Relaxed structures from a DFT study of an ordered monolayer of the thiol C12H10S (R-SH → RS* + H*, R = biphenyl-4-yl, H* on a surface anion) on bare α-Al2O3(0001)

They can include metastable forms, forms that only their symmetry keeps from distorting, and reference structures, such as a clean host or a free molecule. Many lattices were held, and may come from another functional. Learned potentials proposed many of the starting structures, and made any amorphous part.

A slab (16 Al, 24 C, 20 H, 24 O and 2 S atoms), relaxed in rev-vdW-DF2 with the first 10 atoms held:
86
Lattice="2.6948 7.7793 0 -4.4914 1.5559 0 0 0 36" pbc="T T F"
Al -4.49 1.556 1
Al -0.897 4.668 1
O -1.574 0.59 1.137
O -3.192 2.625 1.137
O -0.621 3.009 1.137
O -2.472 5.258 1.137
O 0.401 5.737 1.137
O -1.519 7.677 1.137
Al -3.592 4.149 2.002
Al 0.001 7.261 2.002
Al -1.797 2.074 2.3
Al 1.796 5.186 2.3
O -0.217 1.625 3.303
O -2.193 3.664 3.31
O 0.612 4.043 3.287
O -1.115 6.292 3.303
O 1.4 6.776 3.31
O -0.287 8.71 3.287
Al -4.485 1.557 4.184
Al -0.891 4.669 4.182
Al -3.595 4.141 4.639
Al -0.002 7.253 4.639
O -1.422 0.512 5.488
O -3.396 2.483 5.507
O -0.605 3.244 5.519
O -2.321 5.18 5.487
O 0.197 5.595 5.508
O -1.504 7.912 5.521
Al -1.781 2.112 6.425
Al -2.679 6.779 6.426
Al -0.994 4.672 6.79
Al 2.597 7.781 6.793
O -2.159 3.536 7.546
O 1.43 6.645 7.548
O -0.467 1.532 7.652
O -1.367 6.198 7.655
O 0.51 4.177 7.901
O -0.39 8.844 7.901
Al -3.645 3.991 8.363
Al -0.055 7.104 8.37
H -2.955 1.64 8.718
H 0.644 4.756 8.713
S -2.732 3.314 10.281
S 0.864 6.455 10.295
H -1.904 5.819 11.427
H -0.108 3.763 11.503
C -3.565 3.443 11.839
C 0.058 6.622 11.872
C 0.14 2.979 12.223
C -1.242 6.225 12.196
H -2.625 1.621 12.521
H 1.902 7.421 12.648
C -3.242 2.476 12.801
C 0.886 7.112 12.89
C -0.313 3.086 13.537
C -1.692 6.333 13.514
H -2.712 6.011 13.724
H -0.916 3.959 13.788
C -3.684 2.603 14.113
C 0.432 7.205 14.199
C 0.009 2.131 14.522
C -0.875 6.825 14.552
H -3.394 1.825 14.82
H 1.125 7.59 14.948
H -1.595 4.094 15.623
H 1.128 4.636 15.585
C -0.455 2.264 15.925
C -1.354 6.941 15.952
C -1.264 3.34 16.34
C -2.657 6.565 16.329
H -3.96 2.022 16.652
H 0.509 7.74 16.743
C -0.086 1.326 16.909
C -0.508 7.425 16.97
C -1.654 3.482 17.67
C 1.412 5.095 17.654
H 0.398 4.789 17.909
H -2.27 4.335 17.953
C -0.473 1.47 18.24
C -0.929 7.506 18.296
C -1.257 2.553 18.632
C -2.219 7.116 18.65
H -0.151 0.721 18.968
H -0.23 7.878 19.05
H -1.562 2.676 19.675
H 1.933 5.62 19.687

A slab (16 Al, 24 C, 20 H, 24 O and 2 S atoms), relaxed in rev-vdW-DF2 with the first 10 atoms held:
86
Lattice="2.6948 7.7793 0 -4.4914 1.5559 0 0 0 36" pbc="T T F"
Al -4.49 1.556 1
Al -0.897 4.668 1
O -1.574 0.59 1.137
O -3.192 2.625 1.137
O -0.621 3.009 1.137
O -2.472 5.258 1.137
O 0.401 5.737 1.137
O -1.519 7.677 1.137
Al -3.592 4.149 2.002
Al 0.001 7.261 2.002
Al -1.794 2.074 2.3
Al -2.692 6.742 2.3
O -0.212 1.619 3.287
O -2.195 3.667 3.302
O 0.621 4.047 3.309
O -1.11 6.287 3.287
O 1.398 6.779 3.303
O -0.278 8.715 3.309
Al -0.002 0.004 4.183
Al -0.9 4.671 4.182
Al -3.583 4.149 4.639
Al 0.01 7.262 4.639
O -1.347 0.482 5.508
O -3.401 2.519 5.521
O -0.629 3.178 5.485
O -2.246 5.151 5.507
O 0.191 5.632 5.518
O -1.526 7.846 5.486
Al -1.831 2.066 6.427
Al 1.759 5.18 6.424
Al -0.85 4.583 6.79
Al -1.746 9.247 6.791
O -2.876 1.022 7.547
O 0.716 4.135 7.538
O -1.984 3.492 7.653
O 1.611 6.602 7.655
O -0.273 1.461 7.9
O -1.167 6.128 7.909
Al -3.424 4.178 8.357
Al 0.175 7.289 8.369
H -0.841 1.29 8.72
H -1.744 5.953 8.723
S 1.199 3.802 10.246
S 0.331 8.469 10.268
H 1.953 6.103 11.405
H -0.79 5.448 11.724
C -2.814 4.688 11.82
C 0.774 7.858 11.877
C 1.543 6.735 12.196
H -0.275 2.316 12.258
C -1.551 4.974 12.349
C 0.72 2.535 12.648
H -2.99 1.763 12.682
C -2.39 0.886 12.921
C 1.812 6.435 13.534
C -1.263 4.685 13.68
H -2.073 7.11 13.739
C -3.476 3.811 13.98
H -0.267 4.939 14.044
C 0.59 8.369 14.245
C -2.216 4.102 14.537
H 0.229 1.798 14.584
C 1.356 7.243 14.596
H -2.503 1.256 15.011
H -1.691 6.681 15.64
H 0.161 4.506 15.888
C -1.908 3.828 15.964
C 1.68 6.951 16.016
C -2.065 7.375 16.395
H -3.876 3.054 16.471
C -0.642 4.11 16.512
H -2.022 0.925 16.82
C -2.878 3.299 16.835
C 1.248 7.808 17.047
C -1.782 7.11 17.734
C -0.376 3.911 17.865
H -1.202 6.224 17.99
C -2.612 3.096 18.188
H 0.614 4.154 18.251
C 1.528 7.542 18.385
C -1.361 3.409 18.716
C -2.232 7.966 18.74
H -3.401 2.69 18.825
H 1.16 8.231 19.15
H -1.15 3.258 19.778
H -2.011 7.749 19.789

A slab (16 Al, 24 C, 20 H, 24 O and 2 S atoms), relaxed in rev-vdW-DF2 with the first 10 atoms held:
86
Lattice="2.6948 7.7793 0 -4.4914 1.5559 0 0 0 36" pbc="T T F"
Al -4.49 1.556 1
Al -0.897 4.668 1
O -1.574 0.59 1.137
O -3.192 2.625 1.137
O -0.621 3.009 1.137
O -2.472 5.258 1.137
O 0.401 5.737 1.137
O -1.519 7.677 1.137
Al -3.592 4.149 2.002
Al 0.001 7.261 2.002
Al -1.795 2.074 2.299
Al -2.693 6.741 2.301
O -0.218 1.626 3.296
O -2.193 3.66 3.314
O 0.609 4.039 3.299
O -1.112 6.285 3.295
O 1.397 6.78 3.304
O -0.277 8.717 3.294
Al -4.485 1.561 4.176
Al -0.901 4.668 4.187
Al 0.886 2.594 4.639
Al 0.018 7.251 4.64
O -1.381 0.513 5.507
O -3.425 2.522 5.516
O -2.303 5.159 5.492
O 0.215 5.578 5.504
O -1.515 7.888 5.452
O -0.603 3.199 5.571
Al -2.645 6.766 6.413
Al -1.876 2.078 6.451
Al -0.942 4.658 6.792
Al -1.808 9.274 6.781
O 1.475 6.637 7.548
O -2.966 1.082 7.636
O -2.075 3.528 7.586
O -1.321 6.192 7.647
O -0.367 1.489 7.899
O 0.576 4.167 7.903
Al -0.052 7.236 8.275
Al -3.435 4.044 8.516
H 0.765 4.816 8.634
H -0.929 1.218 8.676
S 0.99 6.957 10.244
S -2.526 3.787 10.492
H -1.735 6.446 11.445
H 0.124 4.391 11.602
C 0.237 7.258 11.823
C -3.37 4.067 12.026
C -1.06 6.879 12.187
C 0.349 3.63 12.353
H -0.594 0.292 12.546
H -2.472 2.261 12.784
C 1.085 7.777 12.811
C -3.073 3.136 13.029
C -1.489 7.037 13.505
C -0.114 3.795 13.661
H -2.507 6.728 13.74
H -0.709 4.684 13.872
C 0.652 7.914 14.125
C -3.521 3.32 14.33
C -0.652 7.558 14.512
C 0.187 2.877 14.687
H -1.336 0.54 14.85
H -3.249 2.566 15.069
H 1.361 5.413 15.588
H -1.402 4.893 15.719
C -1.114 7.722 15.914
C -0.276 3.068 16.084
C -2.417 7.365 16.313
C -1.074 4.163 16.461
H -1.937 0.757 16.665
H -3.792 2.845 16.871
C -0.259 8.233 16.909
C 0.089 2.162 17.099
C 1.661 5.939 17.638
C -1.46 4.353 17.787
H 0.648 5.644 17.909
H -2.07 5.218 18.043
C -0.671 8.359 18.236
C -0.294 2.352 18.425
C -1.96 7.989 18.611
C -1.068 3.455 18.781
H -2.661 0.975 18.972
H 0.025 1.626 19.178
H 2.2 6.528 19.649
H -1.373 3.615 19.819

A slab (24 Al, 24 C, 20 H, 36 O and 2 S atoms), relaxed in rev-vdW-DF2 with the first 15 atoms held:
106
Lattice="2.6948 7.7793 0 -5.3896 6.2234 0 0 0 36" pbc="T T F"
Al -0.897 4.668 1
Al -5.389 6.224 1
Al -1.796 9.335 1
O -0.621 3.009 1.137
O -2.472 5.258 1.137
O 0.401 5.737 1.137
O -4.091 7.293 1.137
O -1.519 7.677 1.137
O 1.121 8.369 1.137
O -3.37 9.925 1.137
O -0.498 10.404 1.137
O -2.417 12.344 1.137
Al 0.899 2.594 2.002
Al -3.592 4.149 2.002
Al 0.001 7.261 2.002
Al 1.8 5.194 2.301
Al -2.695 6.736 2.302
Al 0.896 9.853 2.3
O -0.209 1.621 3.305
O -2.177 3.659 3.316
O 0.604 4.042 3.308
O -3.888 5.617 3.309
O -1.121 6.303 3.292
O 1.392 6.772 3.29
O -3.089 8.358 3.306
O -0.268 8.706 3.285
O -2.03 10.932 3.325
Al -0.901 4.713 4.198
Al 2.652 7.763 4.222
Al -1.736 9.3 4.195
Al 0.89 2.599 4.507
Al 0.003 7.26 4.695
Al -0.911 11.91 4.66
O -2.275 5.134 5.45
O 0.212 5.595 5.498
O -1.565 7.906 5.501
O 1.306 8.282 5.499
O -0.715 10.265 5.495
O -2.428 12.585 5.471
O -4.256 7.318 5.599
O -0.522 3.169 5.667
O -3.357 9.743 5.709
Al 1.822 5.278 6.525
Al -2.673 6.669 6.478
Al 0.835 9.814 6.676
Al -1.016 4.702 6.844
Al 2.657 7.756 6.897
Al -1.743 9.38 6.857
Al 0.821 2.581 7.037
O -3.844 5.779 7.602
O -1.293 6.265 7.608
O 1.487 6.671 7.641
O -2.201 10.91 7.623
O -0.394 1.539 7.699
O -2.136 3.589 7.66
O -2.989 8.257 7.748
O -0.308 8.843 7.74
O 0.57 4.23 7.765
Al -0.011 7.223 8.382
Al -0.97 11.966 8.378
H 0.685 4.515 8.709
H -2.905 7.889 8.657
H -4.291 7.051 10.161
S -0.237 6.403 10.425
H 0.651 9.252 10.4
S -1.523 11.849 10.517
C -3.687 6.799 11.041
C 0.951 8.765 11.334
C -3.515 5.45 11.389
C 0.696 7.403 11.548
H -3.313 8.853 11.535
C -3.166 7.814 11.848
H -0.908 2.799 12.099
C -1.124 1.75 12.321
C -2.843 5.163 12.582
C 1.069 6.832 12.772
H -2.732 4.119 12.881
H -2.841 10.27 12.886
H 0.856 5.776 12.964
C -2.495 7.535 13.056
C -2.368 6.178 13.4
C -0.763 1.198 13.562
C -2.241 9.954 13.742
C 1.657 7.613 13.758
H -0.843 3.908 13.875
C -1.971 8.592 13.958
H -1.901 5.892 14.344
H -1.976 11.98 14.396
C -0.153 2.006 14.639
C -1.754 10.934 14.606
C -0.287 3.405 14.668
H 1.863 7.155 14.728
C -1.185 8.269 15.084
H -0.931 7.23 15.293
C 0.261 4.165 15.698
H 0.149 5.253 15.687
H -4.644 6.548 15.675
C -4.819 7.626 15.685
C -0.974 10.592 15.71
C -0.693 9.246 15.944
H -0.577 11.366 16.372
C 0.962 3.549 16.736
C -4.273 8.385 16.719
H -0.067 8.954 16.792
H 1.406 4.146 17.535
H -3.698 7.89 17.505

A slab (24 Al, 24 C, 20 H, 36 O and 2 S atoms), relaxed in rev-vdW-DF2 with the first 15 atoms held:
106
Lattice="1.7966 12.4468 0 -4.4914 1.5559 0 0 0 36" pbc="T T F"
Al -4.49 1.556 1
Al -0.897 4.668 1
Al -1.796 9.335 1
O -1.574 0.59 1.137
O -3.192 2.625 1.137
O -0.621 3.009 1.137
O -2.472 5.258 1.137
O 0.401 5.737 1.137
O -1.519 7.677 1.137
O 1.121 8.369 1.137
O -0.498 10.404 1.137
O -2.417 12.344 1.137
Al -3.592 4.149 2.002
Al 0.001 7.261 2.002
Al -0.897 11.929 2.002
Al -1.787 2.088 2.299
Al -2.7 6.739 2.306
Al 0.896 9.845 2.295
O -0.239 1.609 3.319
O -2.203 3.667 3.301
O -3.893 5.595 3.294
O -1.119 6.296 3.302
O -3.104 8.337 3.286
O -0.289 8.745 3.312
O -1.994 10.955 3.299
O 0.54 11.455 3.319
O -1.167 13.369 3.304
Al -4.446 1.572 4.214
Al -0.91 4.666 4.21
Al -1.828 9.312 4.211
Al -0.874 11.923 4.513
Al -3.607 4.177 4.669
Al -0.016 7.242 4.657
O -3.395 2.515 5.48
O -0.63 3.243 5.542
O -2.308 5.196 5.498
O 0.211 5.607 5.513
O -1.528 7.931 5.487
O -3.179 9.809 5.461
O -0.645 10.442 5.603
O -2.34 12.51 5.581
O 0.343 12.851 5.643
Al -2.673 6.783 6.479
Al 0.876 9.729 6.489
Al -1.778 2.165 6.628
Al -4.431 1.671 6.843
Al -0.952 4.727 6.826
Al -1.871 9.274 6.926
Al -0.957 11.946 7.096
O -2.087 3.631 7.65
O -0.284 8.894 7.607
O -2.219 10.885 7.644
O -2.959 1.133 7.669
O -0.368 1.597 7.686
O -1.302 6.258 7.677
O -3.065 8.189 7.676
O 0.652 11.374 7.721
O 0.602 4.204 7.829
Al -0.072 7.328 8.403
Al -3.572 4.013 8.493
H -3.68 6.382 8.565
H 0.791 11.091 8.651
H -1.541 1.356 9.916
S -0.042 8.036 10.503
S -3.29 4.068 10.667
C -1.205 0.999 10.893
H 0.499 5.156 11.165
H -1.227 12.374 11.216
C 0.032 1.401 11.417
C -0.258 12.633 11.649
C -0.662 6.901 11.719
C -0.22 5.584 11.867
H -2.424 11.218 12.276
H -1.914 8.443 12.571
C -4.096 2.501 12.693
C -1.545 7.42 12.676
C -0.646 4.811 12.944
H -0.259 3.792 13.014
C 0.071 12.203 12.952
H -3.128 2.785 13.111
C -2.125 11.005 13.304
C 1.333 12.595 13.439
H 0.504 8.447 13.703
C -1.951 6.649 13.758
C -0.871 11.423 13.791
C -1.514 5.321 13.929
C -3.021 10.304 14.11
H -1.067 2.642 14.389
H 1.677 12.283 14.427
H -2.647 7.104 14.464
C -1.977 4.495 15.074
C -0.558 11.089 15.124
C -1.68 3.12 15.154
C -2.69 9.984 15.428
H 0.407 11.368 15.55
C -1.449 10.38 15.929
C -2.763 5.043 16.109
H -3.024 6.103 16.1
H 1.09 7.884 16.055
H -1.921 1.264 16.215
C -2.163 2.33 16.196
H -1.163 10.132 16.954
C -2.952 2.89 17.202
C -3.242 4.256 17.154
H -3.869 4.712 17.924
H -3.339 2.269 18.014

A slab (24 Al, 24 C, 20 H, 36 O and 2 S atoms), relaxed in rev-vdW-DF2 with the first 15 atoms held:
106
Lattice="2.6948 7.7793 0 -5.3896 6.2234 0 0 0 36" pbc="T T F"
Al -0.897 4.668 1
Al -5.389 6.224 1
Al -1.796 9.335 1
O -0.621 3.009 1.137
O -2.472 5.258 1.137
O 0.401 5.737 1.137
O -4.091 7.293 1.137
O -1.519 7.677 1.137
O 1.121 8.369 1.137
O -3.37 9.925 1.137
O -0.498 10.404 1.137
O -2.417 12.344 1.137
Al 0.899 2.594 2.002
Al -3.592 4.149 2.002
Al 0.001 7.261 2.002
Al -2.693 6.741 2.298
Al 0.89 9.852 2.301
Al -3.586 11.412 2.303
O -0.21 1.615 3.307
O -2.166 3.661 3.321
O 0.592 4.037 3.302
O -3.876 5.618 3.308
O -1.117 6.309 3.281
O 1.394 6.772 3.292
O -3.094 8.345 3.307
O -0.27 8.709 3.294
O -2.018 10.933 3.32
Al -0.902 4.743 4.184
Al 2.667 7.756 4.195
Al -1.758 9.299 4.235
Al 0.891 2.589 4.504
Al -3.575 4.129 4.661
Al 0.013 7.261 4.696
O -2.411 12.574 5.447
O -2.25 5.123 5.473
O 0.231 5.578 5.486
O -1.522 7.885 5.506
O 1.339 8.284 5.513
O -0.691 10.259 5.497
O -4.277 7.302 5.642
O -3.321 9.768 5.607
O -0.48 3.108 5.722
Al -3.538 11.467 6.496
Al -2.633 6.713 6.626
Al 0.812 9.822 6.568
Al -0.979 4.666 6.836
Al -2.667 13.898 6.825
Al -1.725 9.303 6.94
Al -4.413 8.79 7.026
O -3.832 5.719 7.62
O 1.523 6.661 7.611
O -2.164 10.892 7.6
O -2.078 3.53 7.664
O 0.625 4.196 7.749
O -1.236 6.19 7.654
O -2.923 8.217 7.691
O -0.204 8.819 7.739
O -0.324 1.514 7.761
Al 0.013 7.178 8.385
Al -0.921 11.911 8.382
H -0.537 1.513 8.72
H 0.809 4.508 8.676
H -3.64 6.88 10.014
S 0.019 6.301 10.421
H 0.725 9.21 10.414
S -1.313 11.698 10.548
C -3.274 6.618 11.01
C 1.173 8.706 11.282
C -3.284 5.282 11.433
H -2.704 8.642 11.447
C 0.986 7.327 11.481
C -2.746 7.617 11.831
H -0.76 2.776 12.053
C -0.889 1.708 12.252
C -2.765 4.983 12.7
C 1.44 6.76 12.679
H 1.273 5.696 12.869
H -2.781 3.948 13.048
C -2.235 7.33 13.111
H -2.741 10.03 13.101
C -0.457 1.154 13.471
C -2.271 5.986 13.522
C 2.032 7.553 13.649
H -0.642 3.861 13.845
C -2.059 9.72 13.895
C -1.695 8.369 14.017
H -1.932 5.714 14.525
C 0.115 1.964 14.568
C -0.084 3.355 14.634
H 2.288 7.096 14.606
H -1.89 11.713 14.68
C -1.584 10.673 14.796
C -0.818 8.028 15.065
H -0.482 6.996 15.166
H -4.32 6.52 15.576
C -4.547 7.588 15.613
C 0.401 4.102 15.706
H 0.234 5.182 15.731
C -0.722 10.315 15.832
C -0.337 8.98 15.96
H -0.342 11.071 16.525
C 1.105 3.488 16.742
C -4.06 8.335 16.683
H 0.362 8.682 16.746
H -3.479 7.841 17.466
H -3.893 10.302 17.573

A slab (24 Al, 24 C, 20 H, 36 O and 2 S atoms), relaxed in rev-vdW-DF2 with the first 15 atoms held:
106
Lattice="1.7966 12.4468 0 -4.4914 1.5559 0 0 0 36" pbc="T T F"
Al -4.49 1.556 1
Al -0.897 4.668 1
Al -1.796 9.335 1
O -1.574 0.59 1.137
O -3.192 2.625 1.137
O -0.621 3.009 1.137
O -2.472 5.258 1.137
O 0.401 5.737 1.137
O -1.519 7.677 1.137
O 1.121 8.369 1.137
O -0.498 10.404 1.137
O -2.417 12.344 1.137
Al -3.592 4.149 2.002
Al 0.001 7.261 2.002
Al -0.897 11.929 2.002
Al -1.795 2.079 2.302
Al -2.695 6.741 2.295
Al 0.9 9.853 2.302
O -0.226 1.619 3.301
O -2.202 3.665 3.299
O -3.882 5.601 3.292
O -1.111 6.289 3.287
O -3.083 8.332 3.284
O -0.277 8.714 3.291
O -2.009 10.963 3.312
O 0.502 11.46 3.307
O -1.177 13.383 3.328
Al -0.007 0.015 4.187
Al -0.904 4.67 4.191
Al -1.787 9.319 4.181
Al -3.589 4.18 4.639
Al 0.004 7.234 4.611
Al -0.902 11.937 4.653
O -3.42 2.538 5.524
O -0.634 3.202 5.489
O -2.265 5.165 5.48
O 0.237 5.627 5.491
O -1.489 7.892 5.509
O -3.17 9.791 5.46
O -0.643 10.307 5.504
O -2.457 12.582 5.524
O -1.401 0.484 5.595
Al 0.92 9.773 6.385
Al -1.846 2.135 6.453
Al -2.678 6.738 6.51
Al -4.468 1.568 6.797
Al -0.871 4.659 6.789
Al -1.761 9.349 6.795
O -2.181 10.93 7.543
O -2.026 3.56 7.636
O -3.833 5.796 7.619
O -2.942 1.138 7.677
O -1.267 6.201 7.682
O -2.888 8.256 7.678
O -0.226 8.95 7.674
O -0.322 1.598 7.792
Al 0.028 7.273 7.986
O 0.648 11.475 7.962
Al -3.417 4.303 8.377
Al -1.067 11.977 8.358
H -0.914 1.527 8.574
H 1.089 11.036 8.764
H -0.613 5.008 9.735
S -2.075 11.734 10.336
S -3.537 4.126 10.588
C -0.075 5.209 10.66
H -1.413 0.959 10.912
H -0.978 7.139 10.886
C -3.763 5.764 11.229
C -0.264 6.428 11.318
C -1.633 12.927 11.575
C -2.19 1.117 11.666
H -1.043 8.96 11.75
C -3.155 6.029 12.465
H 0.946 11.089 12.54
C 0.321 6.696 12.577
C -2.571 13.134 12.595
C -1.9 1.938 12.752
H -0.911 2.399 12.788
C -0.721 8.986 12.794
H -2.529 5.266 12.931
C -3.355 7.24 13.116
H -1.67 10.889 13.109
C 0.02 7.924 13.348
C -1.072 10.097 13.558
C -4.068 1.499 13.68
C -2.824 2.146 13.792
H -0.848 4.035 13.996
H -2.855 7.38 14.076
H 1.444 12.542 14.433
C 0.415 8.054 14.695
C -2.52 3.025 14.947
C -1.469 3.961 14.891
C -0.671 10.206 14.89
H 1.004 7.27 15.172
C 0.084 9.176 15.452
H -0.955 11.083 15.478
H -0.394 5.544 15.873
C -1.21 4.823 15.954
C -3.285 2.978 16.128
H -4.096 2.253 16.226
H 0.417 9.237 16.492
C -1.993 4.775 17.109
C -3.029 3.843 17.191
H -1.795 5.457 17.939
H -3.651 3.79 18.088

A slab (16 Al, 12 C, 10 H, 24 O and 1 S atoms), relaxed in rev-vdW-DF2 with the first 10 atoms held:
63
Lattice="2.6948 7.7793 0 -4.4914 1.5559 0 0 0 36" pbc="T T F"
Al -4.49 1.556 1
Al -0.897 4.668 1
O -1.574 0.59 1.137
O -3.192 2.625 1.137
O -0.621 3.009 1.137
O -2.472 5.258 1.137
O 0.401 5.737 1.137
O -1.519 7.677 1.137
Al -3.592 4.149 2.002
Al 0.001 7.261 2.002
Al -1.791 2.083 2.303
Al 1.794 5.18 2.301
O -0.239 1.614 3.324
O -2.213 3.67 3.281
O 0.595 4.071 3.313
O -1.096 6.284 3.296
O 1.435 6.788 3.321
O -0.271 8.705 3.304
Al -4.448 1.563 4.242
Al -0.948 4.646 4.222
Al 0.023 7.258 4.515
Al 0.868 2.613 4.674
O -3.395 2.529 5.489
O -0.645 3.272 5.514
O -2.285 5.172 5.455
O 0.26 5.776 5.614
O -1.435 7.853 5.566
O 1.247 8.192 5.652
Al -2.696 6.641 6.509
Al -1.785 2.19 6.668
Al -4.419 1.736 6.888
Al -0.923 4.66 6.933
Al -0.032 7.311 7.085
O -1.294 6.265 7.644
O -2.951 1.147 7.663
O -0.356 1.663 7.706
O -2.13 3.639 7.702
O 0.639 4.27 7.664
O 1.572 6.742 7.726
Al 0.88 2.701 8.478
H 1.727 6.435 8.646
H -2.692 1.97 9.809
S 0.788 3.117 10.646
C -3.051 1.943 10.84
H 0.127 7.631 11.053
C -3.539 3.104 11.461
C -0.274 8.523 11.547
H -1.433 5.977 12.081
C -3.899 3.036 12.816
C -0.637 8.445 12.902
C -0.992 5.975 13.082
H 0.226 2.376 13.318
H -1.319 3.869 13.343
C -3.786 1.842 13.521
C -0.542 7.177 13.652
C -0.928 4.781 13.798
H -4.092 1.809 14.571
C -0.014 7.146 14.954
C -0.393 4.76 15.087
H 0.361 8.071 15.401
H -0.332 3.821 15.644
C 0.07 5.947 15.662
H 0.507 5.937 16.663

A slab (16 Al, 12 C, 10 H, 24 O and 1 S atoms), relaxed in rev-vdW-DF2 with the first 10 atoms held:
63
Lattice="2.6948 7.7793 0 -4.4914 1.5559 0 0 0 36" pbc="T T F"
Al -4.49 1.556 1
Al -0.897 4.668 1
O -1.574 0.59 1.137
O -3.192 2.625 1.137
O -0.621 3.009 1.137
O -2.472 5.258 1.137
O 0.401 5.737 1.137
O -1.519 7.677 1.137
Al -3.592 4.149 2.002
Al 0.001 7.261 2.002
Al -1.796 2.076 2.3
Al 1.796 5.185 2.301
O -0.216 1.618 3.297
O -2.193 3.67 3.303
O 0.618 4.048 3.29
O -1.117 6.295 3.305
O 1.4 6.773 3.305
O -0.289 8.707 3.296
Al -0.886 4.677 4.199
Al 2.692 7.773 4.173
Al -3.576 4.154 4.627
Al -0.021 7.245 4.645
O -1.424 0.494 5.486
O -3.385 2.481 5.499
O -0.612 3.236 5.457
O -2.29 5.159 5.513
O 0.204 5.628 5.519
O -1.512 7.89 5.572
Al -1.749 2.131 6.356
Al 1.756 5.155 6.542
Al -0.94 4.657 6.829
Al 2.621 7.782 6.759
O -0.463 1.532 7.599
O -2.128 3.502 7.606
O 0.58 4.21 7.685
O 1.518 6.666 7.653
O -1.324 6.181 7.755
O -3.061 1.081 7.923
Al 0.818 2.567 8.215
Al -0.003 7.135 8.268
H -2.694 1.772 8.532
H 2.344 7.313 9.583
C 1.713 7.797 10.323
S -3.594 3.67 10.445
H 0.382 6.086 10.43
C 0.531 7.14 10.736
C -0.587 1.256 10.861
C -0.242 7.663 11.817
C -1.36 1.759 11.913
H -0.764 4.948 11.896
C -2.481 1.086 12.381
H -1.037 2.683 12.395
C -1.437 5.55 12.515
C -1.336 6.95 12.514
H -2.997 1.493 13.253
H -2.418 3.821 13.347
H 2.263 7.21 13.304
C -2.231 7.675 13.331
C -2.354 4.909 13.351
C 1.299 4.081 14.191
C 1.352 5.477 14.163
H 0.593 3.567 14.848
H 0.668 6.067 14.778

A slab (16 Al, 12 C, 10 H, 24 O and 1 S atoms), relaxed in rev-vdW-DF2 with the first 10 atoms held:
63
Lattice="2.6948 7.7793 0 -4.4914 1.5559 0 0 0 36" pbc="T T F"
Al -4.49 1.556 1
Al -0.897 4.668 1
O -1.574 0.59 1.137
O -3.192 2.625 1.137
O -0.621 3.009 1.137
O -2.472 5.258 1.137
O 0.401 5.737 1.137
O -1.519 7.677 1.137
Al -3.592 4.149 2.002
Al 0.001 7.261 2.002
Al -1.791 2.083 2.303
Al 1.794 5.18 2.301
O -0.239 1.614 3.324
O -2.213 3.67 3.281
O 0.595 4.071 3.313
O -1.096 6.285 3.295
O 1.435 6.788 3.321
O -0.27 8.705 3.304
Al -4.447 1.564 4.241
Al -0.947 4.647 4.222
Al 0.023 7.259 4.517
Al 0.868 2.613 4.673
O -3.396 2.53 5.489
O -0.644 3.272 5.514
O -2.285 5.172 5.455
O 0.259 5.772 5.61
O -1.435 7.854 5.566
O 1.244 8.192 5.654
Al -2.696 6.642 6.507
Al -1.787 2.192 6.668
Al -4.42 1.736 6.887
Al -0.922 4.662 6.931
Al -0.034 7.318 7.093
O -1.294 6.266 7.643
O -2.953 1.154 7.669
O -0.358 1.664 7.702
O -2.128 3.643 7.701
O 0.641 4.272 7.663
O 1.571 6.742 7.725
Al 0.879 2.699 8.471
H 1.73 6.431 8.642
H -2.353 2.066 9.957
S 0.733 3.056 10.641
C -2.952 1.931 10.86
H 0.473 7.716 11.155
C -3.712 2.992 11.374
C -0.187 8.497 11.544
H -0.086 5.779 11.942
C 0.064 1.231 12.565
C -0.837 8.303 12.778
H -0.585 2.022 12.949
C -0.157 5.886 13.028
C -4.332 1.581 13.25
H 0.588 3.897 13.36
C -0.597 7.095 13.596
C 0.201 4.804 13.829
H 2.27 7.676 14.165
C -0.709 7.156 14.999
C 0.091 4.883 15.218
H -1.028 8.085 15.476
H 0.387 4.036 15.841
C -0.382 6.062 15.798
H -0.471 6.143 16.884
